Relaxed structures from a DFT study of these cases:
- tricarbonyl(trimethylenemethane)ruthenium adsorbed on a full inhibitor layer of butyltrihydroxysilane (bound by Si(nBu)(OH)3 → SiC4H11O3* + H*; 2.8 per nm²) on methylated amorphous SiO2 (a model of SiOCH), with 2.8 Si-CH3 and 1.4 OH per nm²
- the reaction [C4H11O3Si]* + Ru(tmm)(CO)3 → [C4H11O3Si]Ru(tmm)(CO)2* + CO (Ru(tmm)(CO)3 = tricarbonyl(trimethylenemethane)ruthenium) at a full inhibitor layer of butyltrihydroxysilane (bound by Si(nBu)(OH)3 → SiC4H11O3* + H*; 2.8 per nm²) on methylated amorphous SiO2 (a model of SiOCH), with 2.8 Si-CH3 and 1.4 OH per nm²
- the reaction O-H* + Ru(tmm)(CO)3 → O-Ru(CO)3(tmm·H)* (Ru(tmm)(CO)3 = tricarbonyl(trimethylenemethane)ruthenium) at a full inhibitor layer of butyltrihydroxysilane (bound by Si(nBu)(OH)3 → SiC4H11O3* + H*; 2.8 per nm²) on methylated amorphous SiO2 (a model of SiOCH), with 2.8 Si-CH3 and 1.4 OH per nm²
- the reaction Ru(tmm)(CO)3 → Ru(tmm)(CO)2* + CO (Ru(tmm)(CO)3 = tricarbonyl(trimethylenemethane)ruthenium) at a full inhibitor layer of butyltrihydroxysilane (bound by Si(nBu)(OH)3 → SiC4H11O3* + H*; 2.8 per nm²) on methylated amorphous SiO2 (a model of SiOCH), with 2.8 Si-CH3 and 1.4 OH per nm²
- tricarbonyl(trimethylenemethane)ruthenium adsorbed on a full inhibitor layer of butyltrihydroxysilane (bound by Si(nBu)(OH)3 → SiC4H11O3* + H*; 2.8 per nm²), less one molecule per cell, on methylated amorphous SiO2 (a model of SiOCH), with 2.8 Si-CH3 and 1.4 OH per nm²
- the reaction O-H* + Ru(tmm)(CO)3 → O-Ru(CO)3(tmm·H)* (Ru(tmm)(CO)3 = tricarbonyl(trimethylenemethane)ruthenium) at a full inhibitor layer of butyltrihydroxysilane (bound by Si(nBu)(OH)3 → SiC4H11O3* + H*; 2.8 per nm²), less one molecule per cell, on methylated amorphous SiO2 (a model of SiOCH), with 2.8 Si-CH3 and 1.4 OH per nm²
- the reaction [C4H11O3Si]* + Ru(tmm)(CO)3 → [C4H11O3Si]Ru(tmm)(CO)2* + CO (Ru(tmm)(CO)3 = tricarbonyl(trimethylenemethane)ruthenium) at a full inhibitor layer of butyltrihydroxysilane (bound by Si(nBu)(OH)3 → SiC4H11O3* + H*; 2.8 per nm²), less one molecule per cell, on methylated amorphous SiO2 (a model of SiOCH), with 2.8 Si-CH3 and 1.4 OH per nm²
- the reaction Ru(tmm)(CO)3 → Ru(tmm)(CO)2* + CO (Ru(tmm)(CO)3 = tricarbonyl(trimethylenemethane)ruthenium) at a full inhibitor layer of butyltrihydroxysilane (bound by Si(nBu)(OH)3 → SiC4H11O3* + H*; 2.8 per nm²), less one molecule per cell, on methylated amorphous SiO2 (a model of SiOCH), with 2.8 Si-CH3 and 1.4 OH per nm²

They can include metastable forms and reference structures, such as a clean host or a free molecule. Learned potentials proposed many of the starting structures, and made any amorphous part.

A slab (C23H62O68RuSi32), relaxed in r2SCAN+rVV10 with the first 34 atoms held:
186
Lattice="12.0481 0 0 -0.1842 12.0409 0 0 0 32.5" pbc="T T F"
H 6.495 8.504 6
H 1.397 2.37 6.221
H 5.891 4.253 6.189
H 11.44 11.547 6.236
O 0.269 11.591 6.618
O 0.771 2.226 6.933
O 8.161 3.645 7.092
H 10.633 4.226 7.212
Si 6.606 3.958 7.436
Si 6.571 8.685 7.449
Si 0.771 0.764 7.654
O 7.192 10.182 7.744
H 2.94 4.14 7.884
Si 9.444 3.98 8.027
O 5.941 2.668 8.148
O 7.549 7.546 8.092
O 5.076 8.57 8.086
O 2.237 0.405 8.21
O 6.488 5.182 8.481
O 9.145 0.083 8.704
O 11.695 0.874 8.784
O 9.067 5.368 8.81
O 3.884 10.753 8.875
O 9.703 2.679 8.951
Si 7.654 6.183 8.968
Si 7.948 10.878 9.001
Si 3.326 0.06 9.347
Si 10.2 1.178 9.301
Si 4.285 9.267 9.312
O 8.806 9.659 9.647
O 2.968 8.441 9.835
O 6.863 11.426 10.101
O 5.329 9.28 10.562
O 2.308 11.819 10.685
Si 2.924 4.274 9.358
O 2.91 5.865 9.538
Si 5.314 2.526 9.624
O 4.469 1.156 9.652
O 4.309 3.722 9.99
O 1.718 3.551 10.192
O 7.36 6.485 10.518
O 6.573 2.661 10.617
Si 2.911 7.035 10.626
O 10.231 1.059 10.912
Si 9.258 9.53 11.203
O 10.793 9.937 11.409
O 1.565 6.917 11.483
O 4.267 7.013 11.53
O 11.675 3.072 11.71
Si 1.237 3.245 11.727
Si 7.129 11.547 11.713
O 8.982 3.238 11.799
O 9.063 8.02 11.76
Si 7.495 2.542 11.916
Si 5.061 8.386 11.918
Si 10.314 2.271 11.99
Si 7.744 7.091 11.956
O 7.818 0.98 12.125
O 8.31 10.508 12.071
Si 2.02 0.239 12.158
O 1.96 1.875 12.26
O 0.346 11.722 12.396
H 10.955 6.825 12.475
O 6.503 7.962 12.54
O 1.555 4.54 12.669
H 8.614 5.159 12.656
O 11.425 6.008 12.675
O 5.913 11.292 12.741
Si 0.997 6.078 12.754
Si 11.558 10.397 12.766
O 4.099 9.198 12.906
O 8.112 5.911 13.008
O 6.744 3.147 13.198
O 0.365 9.122 13.246
O 2.789 11.546 13.238
O 10.265 1.655 13.489
H 10.19 11.674 13.911
Si 3.445 10.239 13.963
O 10.547 10.776 13.982
O 1.509 6.902 14.063
Si 5.954 11.552 14.389
Si 1.111 8.421 14.518
O 6.026 1.101 14.701
Si 6.747 2.553 14.726
H 8.518 5.827 14.741
O 2.392 9.367 14.824
H 7.771 9.916 14.758
O 4.608 10.812 14.922
Si 9.919 2.284 14.969
O 10.607 3.745 15.042
O 8.311 2.379 15.184
C 7.444 10.855 15.203
H 8.284 11.549 15.171
H 10.026 4.496 15.334
H 4.794 3.75 15.538
H 0.3 4.031 15.577
O 8.813 5.564 15.634
H 6.89 7.947 15.647
H 6.262 4.73 15.677
H 11.447 10.901 15.707
C 5.854 3.726 15.803
O 0.128 8.366 15.77
O 10.529 1.243 16.006
O 1.138 4.138 16.066
H 7.217 10.678 16.258
O -0.072 11.292 16.418
H 3.612 6.855 16.543
H 1.163 2.128 16.694
C 7.022 7.546 16.655
O 9.854 7.735 16.8
H 5.93 3.448 16.854
Si 8.628 6.673 16.852
H 6.19 6.869 16.857
H 4.697 9.222 17.011
Si 11.563 0.599 17.103
Si 11.459 7.731 17.096
H 8.399 3.207 17.165
O 11.914 6.178 17.248
H 2.17 7.602 17.167
O 0.763 1.621 17.416
H 6.944 8.378 17.357
Si 0.967 4.999 17.456
C 3.038 7.005 17.465
H 3.173 9.766 17.697
H 8.703 0.264 17.828
H 4.142 2.595 17.875
H 3.363 4.891 17.906
C 4.108 9.249 17.93
O 8.898 3.181 17.987
C 2.59 5.654 18.044
H 9.241 10.722 18.089
O 8.664 5.824 18.225
H 11.614 9.79 18.338
H 0.438 3.05 18.386
C 3.833 7.849 18.457
C 9.123 11.721 18.533
H 6.534 2.128 18.6
O 0.315 3.999 18.601
C 11.833 8.749 18.57
C 10.674 0.35 18.697
H 4.279 1.026 18.658
H 5.765 4.541 18.694
H 4.769 7.339 18.714
H 4.648 9.851 18.661
C 4.38 2.101 18.821
H 0.833 8.686 18.864
H 6.393 11.506 18.944
Si 8.755 4.421 19.052
H 2.472 5.754 19.129
H 10.537 1.336 19.158
C 5.775 2.464 19.316
H 7.11 9.925 19.283
H 10.991 4.215 19.426
H 3.261 7.912 19.389
H 11.221 8.437 19.418
H 11.111 11.812 19.388
H 3.618 2.403 19.544
C 5.946 3.954 19.605
C 7.001 10.945 19.661
C 8.361 11.597 19.846
O 10.141 4.347 19.931
C 1.866 11.634 20.005
H 5.985 1.909 20.238
C 7.316 4.302 20.21
H 8.427 0.558 20.276
H 5.159 4.26 20.302
H 6.444 10.886 20.598
H 8.956 11.018 20.559
O 1.776 0.444 20.69
H 7.265 5.266 20.726
O 1.181 6.907 20.909
H 7.559 3.571 20.987
O 8.838 8.071 20.977
C 0.145 6.431 21.098
C 9.482 7.137 21.197
Ru 10.579 5.69 21.687
H 11.326 3.085 22.544
H 8.933 3.625 22.788
C 11.56 4.08 22.907
C 9.209 4.617 23.126
H 0.549 4.271 23.151
H 8.412 5.224 23.539
C 10.546 4.832 23.568
C 10.88 6.223 23.755
H 11.902 6.477 24.011
H 10.125 6.882 24.166

A slab (C22H62O67RuSi32), relaxed in r2SCAN+rVV10 with the first 34 atoms held:
184
Lattice="12.0481 0 0 -0.1842 12.0409 0 0 0 32.5" pbc="T T F"
H 6.495 8.504 6
H 1.397 2.37 6.221
H 5.891 4.253 6.189
H 11.44 11.547 6.236
O 0.269 11.591 6.618
O 0.771 2.226 6.933
O 8.161 3.645 7.092
H 10.633 4.226 7.212
Si 6.606 3.958 7.436
Si 6.571 8.685 7.449
Si 0.771 0.764 7.654
O 7.192 10.182 7.744
H 2.94 4.14 7.884
Si 9.444 3.98 8.027
O 5.941 2.668 8.148
O 7.549 7.546 8.092
O 5.076 8.57 8.086
O 2.237 0.405 8.21
O 6.488 5.182 8.481
O 9.145 0.083 8.704
O 11.695 0.874 8.784
O 9.067 5.368 8.81
O 3.884 10.753 8.875
O 9.703 2.679 8.951
Si 7.654 6.183 8.968
Si 7.948 10.878 9.001
Si 3.326 0.06 9.347
Si 10.2 1.178 9.301
Si 4.285 9.267 9.312
O 8.806 9.659 9.647
O 2.968 8.441 9.835
O 6.863 11.426 10.101
O 5.329 9.28 10.562
O 2.308 11.819 10.685
Si 2.922 4.273 9.358
O 2.908 5.865 9.537
Si 5.313 2.526 9.624
O 4.469 1.156 9.652
O 4.307 3.722 9.99
O 1.717 3.55 10.192
O 7.36 6.486 10.517
O 6.571 2.664 10.62
Si 2.911 7.035 10.626
O 10.23 1.059 10.912
Si 9.261 9.53 11.202
O 10.796 9.935 11.406
O 1.565 6.918 11.483
O 4.268 7.012 11.529
O 11.674 3.071 11.71
Si 1.236 3.244 11.727
Si 7.13 11.546 11.712
O 8.98 3.238 11.798
O 9.062 8.022 11.76
Si 7.493 2.543 11.918
Si 5.06 8.386 11.918
Si 10.312 2.272 11.99
Si 7.743 7.093 11.955
O 7.813 0.981 12.126
O 8.316 10.512 12.069
Si 2.02 0.239 12.159
O 1.96 1.874 12.262
O 0.346 11.722 12.396
H 10.956 6.826 12.474
O 6.503 7.963 12.54
O 1.555 4.539 12.668
H 8.615 5.161 12.657
O 11.425 6.008 12.675
O 5.916 11.284 12.742
Si 0.998 6.078 12.754
Si 11.559 10.396 12.764
O 4.096 9.196 12.905
O 8.11 5.913 13.007
O 6.745 3.148 13.203
O 0.368 9.123 13.246
O 2.789 11.544 13.239
O 10.261 1.654 13.488
H 10.181 11.667 13.905
Si 3.445 10.237 13.964
O 10.545 10.771 13.978
O 1.509 6.902 14.063
Si 5.957 11.546 14.389
Si 1.111 8.421 14.518
O 6.024 1.095 14.695
Si 6.745 2.547 14.728
H 8.521 5.849 14.735
O 2.393 9.365 14.827
H 7.788 9.925 14.755
O 4.611 10.804 14.922
Si 9.916 2.284 14.967
O 10.594 3.751 15.033
O 8.309 2.371 15.189
C 7.448 10.857 15.206
H 8.281 11.561 15.182
H 10.012 4.502 15.324
H 4.8 3.766 15.521
H 0.27 4.055 15.568
O 8.821 5.584 15.626
H 6.286 4.703 15.749
H 6.906 7.977 15.663
H 11.463 10.916 15.689
C 5.85 3.705 15.819
O 0.126 8.365 15.768
O 10.536 1.25 16.005
O 1.116 4.161 16.045
H 7.22 10.67 16.258
O -0.04 11.312 16.384
H 3.608 6.875 16.529
H 1.157 2.186 16.639
C 7.028 7.555 16.663
H 6.195 6.872 16.842
O 9.858 7.743 16.823
H 5.883 3.38 16.859
Si 8.633 6.679 16.857
H 4.69 9.228 17.035
Si 11.6 0.617 17.08
Si 11.465 7.744 17.105
H 8.386 3.177 17.176
H 2.177 7.607 17.196
O 11.922 6.195 17.271
O 0.796 1.65 17.362
Si 0.968 5.005 17.449
H 6.943 8.371 17.383
C 3.048 7.001 17.464
H 8.77 0.233 17.833
H 3.373 4.872 17.828
H 3.194 9.761 17.782
H 4.113 2.542 17.936
O 8.89 3.163 17.995
C 2.609 5.634 18.014
C 4.132 9.23 17.973
H 9.329 10.706 18.117
O 8.662 5.81 18.216
H 11.686 9.825 18.303
H 0.454 3.054 18.371
C 3.861 7.816 18.465
C 9.2 11.71 18.545
H 6.522 2.102 18.627
O 0.317 4 18.589
C 11.859 8.781 18.561
C 10.742 0.364 18.689
H 4.272 0.988 18.745
H 5.754 4.51 18.693
H 4.801 7.298 18.691
H 4.701 9.806 18.704
C 4.371 2.066 18.886
H 0.851 8.677 18.87
Si 8.748 4.411 19.05
H 6.47 11.497 18.969
H 10.59 1.352 19.139
H 2.524 5.7 19.104
H 7.196 9.919 19.308
C 5.772 2.444 19.351
H 10.983 4.208 19.425
H 3.307 7.854 19.408
H 11.226 8.516 19.409
H 11.203 11.848 19.378
H 3.62 2.376 19.617
C 5.94 3.94 19.613
C 7.083 10.94 19.683
O 10.135 4.34 19.93
C 8.441 11.599 19.861
C 7.31 4.304 20.209
H 8.503 0.565 20.279
H 6.002 1.906 20.277
H 5.153 4.255 20.307
H 6.531 10.881 20.623
H 9.039 11.03 20.58
H 7.256 5.275 20.712
O 1.192 6.871 20.84
O 8.852 8.105 20.845
H 7.558 3.585 20.997
C 0.144 6.426 21.045
C 9.486 7.172 21.097
Ru 10.563 5.735 21.65
H 11.266 3.158 22.63
H 8.879 3.741 22.825
C 11.512 4.165 22.949
C 9.166 4.744 23.119
H 0.501 4.353 23.194
H 8.376 5.378 23.499
C 10.502 4.959 23.566
C 10.852 6.353 23.695
H 11.875 6.607 23.949
H 10.101 7.039 24.068
